Relaxed point defects in Al4SiC4 (Pnma)

Each is one defect in a periodic cell, named by the atoms that it adds and removes. Nearby atoms may have rearranged, and its site needn't be the most stable one. Unless it was free, the lattice is the bulk crystal's, which may come from another functional.

One interstitial C atom (Al64C65Si16, charge +1, atomic moments summing to 0.5 μB), loosely relaxed in r2SCAN:
145
Lattice="0 6.5268 -5.6898 0 -6.5268 -5.6898 -21.6519 0 0" pbc="T T T"
Al -7.343 0.706 -10.193
C -16.184 0.812 -9.972
Si -14.286 0.809 -9.972
C -10.87 0.799 -9.96
C -5.334 0.821 -9.99
Si -3.412 0.78 -10.002
C -0.003 0.822 -9.977
Al -18.261 0.82 -9.94
C -2.889 -0.817 -9.101
Al -0.95 -0.82 -9.053
C -2.958 2.447 -9.089
Al -0.988 2.447 -9.052
Al -9.815 -0.797 -8.995
Al -5.494 -0.809 -9.013
C -7.857 -0.746 -8.978
Al -10.037 2.447 -9.04
Al -5.215 2.447 -8.999
C -8.131 2.445 -8.425
Al -16.137 -2.446 -8.076
C -13.805 -2.446 -8.141
Al -11.867 -2.447 -8.091
Al -16.087 0.816 -8.074
C -13.838 0.811 -8.14
Al -11.914 0.779 -8.066
Al -20.679 -2.446 -8.042
C -18.758 -2.449 -7.998
Al -20.698 0.822 -8.046
C -18.776 0.817 -7.998
Si -7.388 -4.079 -7.151
Al -3.371 -4.08 -7.176
Si -7.375 -0.776 -7.162
Al -3.359 -0.807 -7.16
Si -18.225 -4.08 -7.116
C -16.33 -4.08 -7.129
Al -14.246 -4.08 -7.112
C -10.856 -4.079 -7.124
C -5.476 -4.08 -7.138
C -0.033 -4.08 -7.118
Si -18.226 -0.811 -7.126
C -16.333 -0.814 -7.128
Al -14.246 -0.825 -7.093
C -10.866 -0.809 -7.124
C -5.466 -0.802 -7.126
C -0.041 -0.819 -7.117
Si -18.222 2.447 -7.127
C -16.33 2.447 -7.13
Al -14.231 2.447 -7.092
C -10.936 2.447 -7.106
C -5.468 2.447 -7.098
Al -3.317 2.447 -7.092
C -0.063 2.447 -7.119
Si -7.313 2.446 -6.829
C -7.935 -2.395 -6.372
Al -9.869 -5.705 -6.188
Al -5.208 -5.709 -6.214
Al -1.016 -5.709 -6.163
Al -9.869 -2.453 -6.187
Al -5.207 -2.45 -6.215
Al -1.016 -2.451 -6.164
Al -9.887 0.825 -6.202
C -7.932 0.786 -6.185
Al -5.194 0.8 -6.158
Al -9.888 4.069 -6.202
C -7.932 4.107 -6.186
Al -5.194 4.093 -6.158
C -2.962 -5.712 -6.123
C -2.962 -2.447 -6.123
C -2.955 0.806 -6.089
Al -1.013 0.806 -6.141
C -2.955 4.088 -6.089
Al -1.013 4.088 -6.141
C -18.699 -4.08 -5.296
Al -11.854 -4.08 -5.251
C -18.692 -0.819 -5.298
C -18.695 2.447 -5.301
C -18.692 5.713 -5.298
Al -20.624 -4.08 -5.241
Al -16.358 -4.08 -5.231
C -13.771 -4.08 -5.16
Al -20.615 -0.818 -5.25
Al -16.394 -0.815 -5.231
C -13.749 -0.81 -5.152
Al -11.818 -0.812 -5.188
Al -20.617 2.447 -5.249
Al -16.378 2.447 -5.233
Al -11.827 2.447 -5.186
Al -20.615 5.712 -5.249
Al -16.394 5.709 -5.232
C -13.749 5.704 -5.152
Al -11.819 5.706 -5.188
C -13.756 2.447 -5.143
Al -7.343 -2.338 -4.504
Al -18.261 -2.453 -4.251
C -5.333 -2.454 -4.3
C -0.003 -2.455 -4.287
C -16.184 -2.446 -4.282
Si -14.286 -2.441 -4.282
C -10.87 -2.431 -4.27
Si -3.412 -2.412 -4.313
C -21.626 0.812 -4.288
Al -18.268 0.817 -4.256
C -16.184 0.815 -4.281
Si -14.286 0.816 -4.272
C -10.803 0.816 -4.26
Al -7.44 0.775 -4.268
C -5.323 0.811 -4.267
Si -3.422 0.827 -4.26
C -21.626 4.082 -4.287
Al -18.268 4.077 -4.256
C -16.184 4.079 -4.281
Si -14.286 4.078 -4.272
C -10.803 4.078 -4.26
Al -7.44 4.119 -4.268
C -5.323 4.083 -4.268
Si -3.422 4.067 -4.26
C -8.132 -4.079 -4.043
C -2.889 -0.816 -3.411
Al -0.95 -0.813 -3.363
C -2.868 2.447 -3.409
Al -0.939 2.447 -3.36
C -7.857 -0.886 -3.288
Al -9.815 -0.836 -3.305
Al -5.494 -0.824 -3.323
Al -9.802 2.447 -3.313
C -7.845 2.447 -3.284
Al -5.595 2.447 -3.343
C -13.838 -2.443 -2.45
C -13.805 0.813 -2.451
Al -20.698 -2.455 -2.356
Al -16.087 -2.449 -2.384
Al -11.914 -2.411 -2.376
Al -20.678 0.813 -2.352
Al -16.137 0.814 -2.386
Al -11.867 0.814 -2.401
C -18.776 -2.45 -2.308
C -18.758 0.816 -2.308
Si -7.375 -0.857 -1.473
Al -3.359 -0.826 -1.47
Si -18.226 -0.822 -1.436
C -16.333 -0.818 -1.439
Al -14.246 -0.807 -1.403
C -10.866 -0.824 -1.434
C -5.466 -0.83 -1.436
C -0.041 -0.814 -1.427
C -7.935 0.762 -0.683
